Computed properties of Sr6As3I2Cl (C2/m)

This crystal was built from Sr2AsCl (R-3m; itself a constructed crystal) by replacing 66.7% of the Cl by I in an ordered pattern.

Method
The geometry is from r2SCAN (our DFT code, 500 eV cutoff) under symmetry constraints. Single-point runs followed with the hybrid HSE06 (VASP). Values from PBEsol (our DFT code) follow a separate relaxation.

Computing times, on virtual CPUs of a shared AMD EPYC server
Method | k-points | One run
r2SCAN (our DFT code) | 4×4×4 | 1.7 min on 1 CPU
PBEsol (our DFT code) | 4×4×4 | 60 s on 1 CPU
HSE06 (VASP) | 2×2×2 | not given
One run is the wall time to compute the 12-atom cell from scratch, at fixed geometry with those k-points, plus any analysis of its bands, orbitals and charges, which differs between methods.

Spin-orbit coupling is left out of the properties listed below, though the crystal holds I. The formation energy's elemental references include the I2 molecule.

Structure
Monoclinic, C2/m (No. 12), with a = 7.945 Å, b = 13.759 Å, c = 8.075 Å, β = 109.1°
I 4h (0, 0.3333, 1/2)
Cl 2c (0, 0, 1/2)
As 4g (0, 0.1681, 0), 2b (0, 1/2, 0)
Sr 8j (0.238, 0.3370, 0.205), 4i (0.228, 0, 0.207)

Sr has 3 As at 3.05 to 3.14, 1 Cl at 3.42 to 3.43 and 2 I at 3.49 to 3.50 Å.

Properties
Property | Method and value
Band gap (eV) | r2SCAN gives 1.79, HSE06 gives 2.16, PBEsol gives 1.31
Formation energy (eV/atom) | r2SCAN gives −1.823, PBEsol gives −1.582
Volume per atom (Å³) | r2SCAN gives 34.75, PBEsol gives 33.31
Mean static permittivity | r2SCAN gives 14.6, PBEsol gives 16.2
Bulk modulus (GPa) | PBEsol gives 30
Harmonic-mean hole mass (m_e) | r2SCAN gives 0.73, PBEsol gives 0.58

In r2SCAN the gap is indirect; the valence edge is mainly As p; the conduction edge is mainly Sr d.

Stability
At 0 K, r2SCAN finds no imaginary vibration at the zone centre. Its r2SCAN energy of mixing from Sr2AsCl and Sr2AsI in the R-3m structure is +14 meV/atom.